Relaxed structures: R-3m CdCl2(0001) on P-4m2 HgCdTe2(100) [zincblende (110)]

10 cells of CdCl2(0001) on 4 of HgCdTe2(100), with [10-10] along [001]; the film is strained by −1.5% and −4.0% in the plane and +3.0% along its normal. The learned potential PET-MAD placed the film on the substrate, for up to three pairs of terminations. DFT then relaxed up to 6 Å on each side of the interface, with the rest of the substrate held and the rest of the film rigid, and the same atoms of each slab alone.

The interface (60 Cd, 80 Cl, 20 Hg and 40 Te atoms), relaxed in r2SCAN+rVV10:
200
Lattice="0 6.5552 0 -18.4356 0 0 0 0 60.48" pbc="T T F"
Te -16.134 4.779 7.589
Te -11.525 4.779 7.589
Te -6.916 4.779 7.589
Te -2.307 4.779 7.589
Hg -13.828 6.106 8.388
Hg -9.219 6.106 8.388
Hg -4.61 6.106 8.388
Hg -0.001 6.106 8.388
Cd -16.129 3.359 10.029
Cd -11.52 3.359 10.029
Cd -6.911 3.359 10.029
Cd -2.302 3.359 10.029
Te -13.825 1.704 10.131
Te -9.216 1.704 10.131
Te -4.607 1.704 10.131
Te 0.002 1.704 10.131
Hg -13.827 0 12.412
Hg -9.218 0 12.412
Hg -4.609 0 12.412
Hg 0 0 12.412
Te -16.131 4.909 12.412
Te -11.522 4.909 12.412
Te -6.913 4.909 12.412
Te -2.304 4.909 12.412
Te -13.827 1.646 14.716
Te -9.218 1.646 14.716
Te -4.609 1.646 14.716
Te 0 1.646 14.716
Cd -16.131 3.278 14.716
Cd -11.522 3.278 14.716
Cd -6.913 3.278 14.716
Cd -2.304 3.278 14.716
Hg -13.827 0 17.021
Hg -9.218 0 17.021
Hg -4.609 0 17.021
Hg 0 0 17.021
Te -16.131 4.909 17.021
Te -11.522 4.909 17.021
Te -6.913 4.909 17.021
Te -2.304 4.909 17.021
Te -13.827 1.646 19.325
Te -9.218 1.646 19.325
Te -4.609 1.646 19.325
Te 0 1.646 19.325
Cd -16.131 3.278 19.325
Cd -11.522 3.278 19.325
Cd -6.913 3.278 19.325
Cd -2.304 3.278 19.325
Hg -13.827 0 21.629
Hg -9.218 0 21.629
Hg -4.609 0 21.629
Hg 0 0 21.629
Te -16.131 4.909 21.629
Te -11.522 4.909 21.629
Te -6.913 4.909 21.629
Te -2.304 4.909 21.629
Te -13.827 1.646 23.934
Te -9.218 1.646 23.934
Te -4.609 1.646 23.934
Te 0 1.646 23.934
Cd -16.131 3.278 23.934
Cd -11.522 3.278 23.934
Cd -6.913 3.278 23.934
Cd -2.304 3.278 23.934
Te -16.134 4.989 26.186
Te -11.528 4.99 26.185
Te -6.918 4.994 26.184
Te -2.309 4.994 26.184
Hg -13.832 0.127 26.349
Hg -9.221 0.125 26.352
Hg -4.614 0.13 26.357
Hg -0.007 0.125 26.351
Cd -16.123 2.875 27.962
Cd -11.541 2.877 27.963
Cd -6.93 2.886 27.97
Cd -2.292 2.885 27.969
Te -18.426 1.547 28.749
Te -9.235 1.552 28.747
Te -4.611 1.575 28.741
Te -13.832 1.528 28.758
Cl -15.75 0.048 31.982
Cl -12.028 0.042 31.986
Cl -17.572 3.331 31.986
Cl -13.892 3.348 31.993
Cl -10.211 3.326 31.986
Cl -6.521 3.295 31.979
Cl -2.827 3.299 31.978
Cl -8.331 6.54 32.033
Cl -1.019 6.549 32.025
Cl -4.677 6.511 32.059
Cd -15.735 2.22 33.472
Cd -12.048 2.217 33.471
Cd -8.361 2.187 33.459
Cd -4.674 2.172 33.453
Cd -0.987 2.192 33.458
Cd -17.576 5.491 33.493
Cd -13.892 5.511 33.469
Cd -10.208 5.484 33.503
Cd -6.52 5.45 33.558
Cd -2.829 5.453 33.552
Cl -17.577 1.114 34.965
Cl -13.892 1.118 34.961
Cl -10.207 1.112 34.969
Cl -6.519 1.108 34.983
Cl -2.827 1.109 34.98
Cl -8.38 4.34 34.992
Cl -4.672 4.316 35.002
Cl -0.968 4.347 34.987
Cl -15.726 4.389 34.97
Cl -12.06 4.384 34.972
Cl -15.736 2.24 37.968
Cl -12.049 2.24 37.968
Cl -8.361 2.24 37.968
Cl -4.674 2.24 37.968
Cl -0.987 2.24 37.968
Cl -17.579 5.518 37.968
Cl -13.892 5.518 37.968
Cl -10.205 5.518 37.968
Cl -6.518 5.518 37.968
Cl -2.831 5.518 37.968
Cd -17.579 1.137 39.463
Cd -13.892 1.137 39.463
Cd -10.205 1.137 39.463
Cd -6.518 1.137 39.463
Cd -2.831 1.137 39.463
Cd -15.736 4.415 39.463
Cd -12.049 4.415 39.463
Cd -8.361 4.415 39.463
Cd -4.674 4.415 39.463
Cd -0.987 4.415 39.463
Cl -15.736 0.033 40.957
Cl -12.048 0.033 40.957
Cl -8.361 0.033 40.957
Cl -4.674 0.033 40.957
Cl -0.987 0.033 40.957
Cl -17.579 3.311 40.957
Cl -13.892 3.311 40.957
Cl -10.205 3.311 40.957
Cl -6.518 3.311 40.957
Cl -2.83 3.311 40.957
Cl -17.579 1.148 43.934
Cl -13.892 1.148 43.934
Cl -10.205 1.148 43.934
Cl -6.518 1.148 43.934
Cl -2.831 1.148 43.934
Cl -15.736 4.425 43.934
Cl -12.049 4.425 43.934
Cl -8.361 4.425 43.934
Cl -4.674 4.425 43.934
Cl -0.987 4.425 43.934
Cd -15.736 0.044 45.428
Cd -12.049 0.044 45.428
Cd -8.361 0.044 45.428
Cd -4.674 0.044 45.428
Cd -0.987 0.044 45.428
Cd -17.579 3.322 45.428
Cd -13.892 3.322 45.428
Cd -10.205 3.322 45.428
Cd -6.518 3.322 45.428
Cd -2.831 3.322 45.428
Cl -15.736 2.218 46.922
Cl -12.048 2.218 46.922
Cl -8.361 2.218 46.922
Cl -4.674 2.218 46.922
Cl -0.987 2.218 46.922
Cl -17.579 5.496 46.922
Cl -13.892 5.496 46.922
Cl -10.205 5.496 46.922
Cl -6.518 5.496 46.922
Cl -2.83 5.496 46.922
Cl -15.738 0.077 49.907
Cl -12.05 0.077 49.907
Cl -8.363 0.077 49.907
Cl -4.676 0.077 49.907
Cl -0.989 0.077 49.907
Cl -17.581 3.355 49.907
Cl -13.894 3.355 49.907
Cl -10.207 3.355 49.907
Cl -6.52 3.355 49.907
Cl -2.833 3.355 49.907
Cd -15.738 2.252 51.397
Cd -12.051 2.252 51.397
Cd -8.363 2.252 51.397
Cd -4.676 2.252 51.397
Cd -0.989 2.252 51.397
Cd -17.581 5.529 51.397
Cd -13.894 5.529 51.397
Cd -10.207 5.529 51.397
Cd -6.52 5.529 51.397
Cd -2.833 5.529 51.397
Cl -17.581 1.15 52.893
Cl -13.894 1.15 52.893
Cl -10.207 1.15 52.893
Cl -6.52 1.15 52.893
Cl -2.833 1.15 52.893
Cl -15.738 4.428 52.893
Cl -12.051 4.428 52.893
Cl -8.364 4.428 52.893
Cl -4.676 4.428 52.893
Cl -0.989 4.428 52.893

The strained slab of R-3m CdCl2(0001) alone (40 Cd and 80 Cl atoms), relaxed in r2SCAN+rVV10:
120
Lattice="0 6.5552 0 -18.4356 0 0 0 0 34.56" pbc="T T F"
Cl -15.738 0.046 6.819
Cl -12.051 0.046 6.819
Cl -8.364 0.046 6.819
Cl -4.677 0.046 6.819
Cl -0.99 0.046 6.819
Cl -17.581 3.324 6.819
Cl -13.894 3.324 6.819
Cl -10.207 3.324 6.819
Cl -6.52 3.324 6.819
Cl -2.833 3.324 6.819
Cd -15.738 2.222 8.318
Cd -12.051 2.222 8.318
Cd -8.364 2.222 8.318
Cd -4.676 2.222 8.318
Cd -0.989 2.222 8.318
Cd -17.581 5.499 8.318
Cd -13.894 5.499 8.318
Cd -10.207 5.499 8.318
Cd -6.52 5.499 8.318
Cd -2.833 5.499 8.318
Cl -17.582 1.118 9.809
Cl -13.895 1.118 9.809
Cl -10.207 1.118 9.809
Cl -6.52 1.118 9.809
Cl -2.833 1.118 9.809
Cl -15.738 4.395 9.809
Cl -12.051 4.395 9.809
Cl -8.364 4.395 9.809
Cl -4.677 4.395 9.809
Cl -0.99 4.395 9.809
Cl -15.737 2.251 12.816
Cl -12.049 2.251 12.816
Cl -8.362 2.251 12.816
Cl -4.675 2.251 12.816
Cl -0.988 2.251 12.816
Cl -17.58 5.528 12.816
Cl -13.893 5.528 12.816
Cl -10.206 5.528 12.816
Cl -6.519 5.528 12.816
Cl -2.832 5.528 12.816
Cd -17.58 1.147 14.311
Cd -13.893 1.147 14.311
Cd -10.206 1.147 14.311
Cd -6.519 1.147 14.311
Cd -2.832 1.147 14.311
Cd -15.737 4.425 14.311
Cd -12.05 4.425 14.311
Cd -8.362 4.425 14.311
Cd -4.675 4.425 14.311
Cd -0.988 4.425 14.311
Cl -15.736 0.044 15.805
Cl -12.049 0.044 15.805
Cl -8.362 0.044 15.805
Cl -4.675 0.044 15.805
Cl -0.988 0.044 15.805
Cl -17.58 3.321 15.805
Cl -13.893 3.321 15.805
Cl -10.206 3.321 15.805
Cl -6.519 3.321 15.805
Cl -2.831 3.321 15.805
Cl -17.58 1.158 18.782
Cl -13.893 1.158 18.782
Cl -10.206 1.158 18.782
Cl -6.519 1.158 18.782
Cl -2.832 1.158 18.782
Cl -15.737 4.436 18.782
Cl -12.049 4.436 18.782
Cl -8.362 4.436 18.782
Cl -4.675 4.436 18.782
Cl -0.988 4.436 18.782
Cd -15.737 0.055 20.276
Cd -12.05 0.055 20.276
Cd -8.362 0.055 20.276
Cd -4.675 0.055 20.276
Cd -0.988 0.055 20.276
Cd -17.58 3.332 20.276
Cd -13.893 3.332 20.276
Cd -10.206 3.332 20.276
Cd -6.519 3.332 20.276
Cd -2.832 3.332 20.276
Cl -15.736 2.229 21.77
Cl -12.049 2.229 21.77
Cl -8.362 2.229 21.77
Cl -4.675 2.229 21.77
Cl -0.988 2.229 21.77
Cl -17.58 5.506 21.77
Cl -13.893 5.506 21.77
Cl -10.206 5.506 21.77
Cl -6.519 5.506 21.77
Cl -2.831 5.506 21.77
Cl -15.738 0.087 24.755
Cl -12.051 0.087 24.755
Cl -8.364 0.087 24.755
Cl -4.677 0.087 24.755
Cl -0.99 0.087 24.755
Cl -17.582 3.365 24.755
Cl -13.895 3.365 24.755
Cl -10.208 3.365 24.755
Cl -6.521 3.365 24.755
Cl -2.833 3.365 24.755
Cd -15.739 2.262 26.245
Cd -12.052 2.262 26.245
Cd -8.364 2.262 26.245
Cd -4.677 2.262 26.245
Cd -0.99 2.262 26.245
Cd -17.582 5.54 26.245
Cd -13.895 5.54 26.245
Cd -10.208 5.54 26.245
Cd -6.521 5.54 26.245
Cd -2.834 5.54 26.245
Cl -17.582 1.16 27.741
Cl -13.895 1.16 27.741
Cl -10.208 1.16 27.741
Cl -6.521 1.16 27.741
Cl -2.834 1.16 27.741
Cl -15.739 4.438 27.741
Cl -12.052 4.438 27.741
Cl -8.365 4.438 27.741
Cl -4.677 4.438 27.741
Cl -0.99 4.438 27.741

The interface (60 Cd, 80 Cl, 20 Hg and 40 Te atoms), relaxed in r2SCAN+rVV10:
200
Lattice="0 6.5552 0 -18.4356 0 0 0 0 60.48" pbc="T T F"
Te -18.432 1.51 7.58
Te -13.823 1.51 7.58
Te -9.214 1.51 7.58
Te -4.606 1.51 7.58
Cd -16.128 2.846 8.4
Cd -11.519 2.846 8.4
Cd -6.91 2.846 8.4
Cd -2.301 2.846 8.4
Hg -18.433 0.12 10.003
Hg -13.824 0.12 10.003
Hg -9.215 0.12 10.003
Hg -4.606 0.12 10.003
Te -16.13 4.975 10.171
Te -11.521 4.975 10.171
Te -6.912 4.975 10.171
Te -2.304 4.975 10.171
Te -13.827 1.646 12.425
Te -9.218 1.646 12.425
Te -4.609 1.646 12.425
Te 0 1.646 12.425
Cd -16.131 3.278 12.425
Cd -11.522 3.278 12.425
Cd -6.913 3.278 12.425
Cd -2.304 3.278 12.425
Hg -13.827 0 14.73
Hg -9.218 0 14.73
Hg -4.609 0 14.73
Hg 0 0 14.73
Te -16.131 4.909 14.73
Te -11.522 4.909 14.73
Te -6.913 4.909 14.73
Te -2.304 4.909 14.73
Te -13.827 1.646 17.034
Te -9.218 1.646 17.034
Te -4.609 1.646 17.034
Te 0 1.646 17.034
Cd -16.131 3.278 17.034
Cd -11.522 3.278 17.034
Cd -6.913 3.278 17.034
Cd -2.304 3.278 17.034
Hg -13.827 0 19.339
Hg -9.218 0 19.339
Hg -4.609 0 19.339
Hg 0 0 19.339
Te -16.131 4.909 19.339
Te -11.522 4.909 19.339
Te -6.913 4.909 19.339
Te -2.304 4.909 19.339
Te -13.827 1.646 21.643
Te -9.218 1.646 21.643
Te -4.609 1.646 21.643
Te 0 1.646 21.643
Cd -16.131 3.278 21.643
Cd -11.522 3.278 21.643
Cd -6.913 3.278 21.643
Cd -2.304 3.278 21.643
Hg -13.827 0 23.948
Hg -9.218 0 23.948
Hg -4.609 0 23.948
Hg 0 0 23.948
Te -16.131 4.909 23.948
Te -11.522 4.909 23.948
Te -6.913 4.909 23.948
Te -2.304 4.909 23.948
Te -13.828 1.717 26.206
Te -9.219 1.713 26.206
Te -4.611 1.708 26.208
Te -0.002 1.714 26.205
Cd -16.132 3.364 26.338
Cd -11.525 3.362 26.337
Cd -6.915 3.356 26.329
Cd -2.307 3.356 26.33
Hg -4.61 6.108 27.948
Hg -13.826 6.119 27.956
Hg -9.194 6.116 27.951
Hg -0.024 6.117 27.95
Te -16.143 4.827 28.727
Te -11.51 4.824 28.727
Te -6.904 4.787 28.738
Te -2.315 4.788 28.738
Cl -13.858 0.141 32.004
Cl -17.54 0.158 31.993
Cl -10.173 0.161 31.99
Cl -6.486 0.191 31.97
Cl -2.791 0.188 31.972
Cl -8.367 3.428 31.998
Cl -0.909 3.423 32.004
Cl -4.637 3.458 31.952
Cl -15.677 3.37 32.076
Cl -12.042 3.372 32.072
Cd -4.639 5.63 33.447
Cd -17.547 2.313 33.545
Cd -10.167 2.316 33.536
Cd -6.481 2.354 33.455
Cd -2.797 2.352 33.457
Cd -15.7 5.582 33.48
Cd -12.014 5.584 33.477
Cd -8.327 5.614 33.462
Cd -0.95 5.611 33.465
Cd -13.857 2.293 33.595
Cl -4.639 1.244 34.946
Cl -6.475 4.521 34.944
Cl -2.804 4.519 34.945
Cl -15.717 1.174 35.023
Cl -11.994 1.176 35.019
Cl -8.299 1.22 34.974
Cl -0.981 1.216 34.978
Cl -17.555 4.514 34.988
Cl -13.856 4.514 35.008
Cl -10.158 4.515 34.982
Cl -17.544 2.371 37.972
Cl -13.856 2.371 37.972
Cl -10.169 2.371 37.972
Cl -6.482 2.371 37.972
Cl -2.795 2.371 37.972
Cl -15.7 5.648 37.972
Cl -12.013 5.648 37.972
Cl -8.326 5.648 37.972
Cl -4.639 5.648 37.972
Cl -0.952 5.648 37.972
Cd -15.7 1.267 39.467
Cd -12.013 1.267 39.467
Cd -8.326 1.267 39.467
Cd -4.639 1.267 39.467
Cd -0.952 1.267 39.467
Cd -17.544 4.545 39.467
Cd -13.857 4.545 39.467
Cd -10.169 4.545 39.467
Cd -6.482 4.545 39.467
Cd -2.795 4.545 39.467
Cl -17.543 0.164 40.961
Cl -13.856 0.164 40.961
Cl -10.169 0.164 40.961
Cl -6.482 0.164 40.961
Cl -2.795 0.164 40.961
Cl -15.7 3.442 40.961
Cl -12.013 3.442 40.961
Cl -8.326 3.442 40.961
Cl -4.638 3.442 40.961
Cl -0.951 3.442 40.961
Cl -15.7 1.278 43.938
Cl -12.013 1.278 43.938
Cl -8.326 1.278 43.938
Cl -4.639 1.278 43.938
Cl -0.952 1.278 43.938
Cl -17.544 4.556 43.938
Cl -13.856 4.556 43.938
Cl -10.169 4.556 43.938
Cl -6.482 4.556 43.938
Cl -2.795 4.556 43.938
Cd -17.544 0.175 45.432
Cd -13.857 0.175 45.432
Cd -10.169 0.175 45.432
Cd -6.482 0.175 45.432
Cd -2.795 0.175 45.432
Cd -15.7 3.453 45.432
Cd -12.013 3.453 45.432
Cd -8.326 3.453 45.432
Cd -4.639 3.453 45.432
Cd -0.952 3.453 45.432
Cl -17.543 2.349 46.926
Cl -13.856 2.349 46.926
Cl -10.169 2.349 46.926
Cl -6.482 2.349 46.926
Cl -2.795 2.349 46.926
Cl -15.7 5.627 46.926
Cl -12.013 5.627 46.926
Cl -8.326 5.627 46.926
Cl -4.638 5.627 46.926
Cl -0.951 5.627 46.926
Cl -17.546 0.207 49.911
Cl -13.858 0.207 49.911
Cl -10.171 0.207 49.911
Cl -6.484 0.207 49.911
Cl -2.797 0.207 49.911
Cl -15.702 3.485 49.911
Cl -12.015 3.485 49.911
Cl -8.328 3.485 49.911
Cl -4.641 3.485 49.911
Cl -0.953 3.485 49.911
Cd -17.546 2.382 51.401
Cd -13.858 2.382 51.401
Cd -10.171 2.382 51.401
Cd -6.484 2.382 51.401
Cd -2.797 2.382 51.401
Cd -15.702 5.66 51.401
Cd -12.015 5.66 51.401
Cd -8.328 5.66 51.401
Cd -4.641 5.66 51.401
Cd -0.954 5.66 51.401
Cl -15.702 1.281 52.897
Cl -12.015 1.281 52.897
Cl -8.328 1.281 52.897
Cl -4.641 1.281 52.897
Cl -0.954 1.281 52.897
Cl -17.546 4.558 52.897
Cl -13.859 4.558 52.897
Cl -10.172 4.558 52.897
Cl -6.484 4.558 52.897
Cl -2.797 4.558 52.897
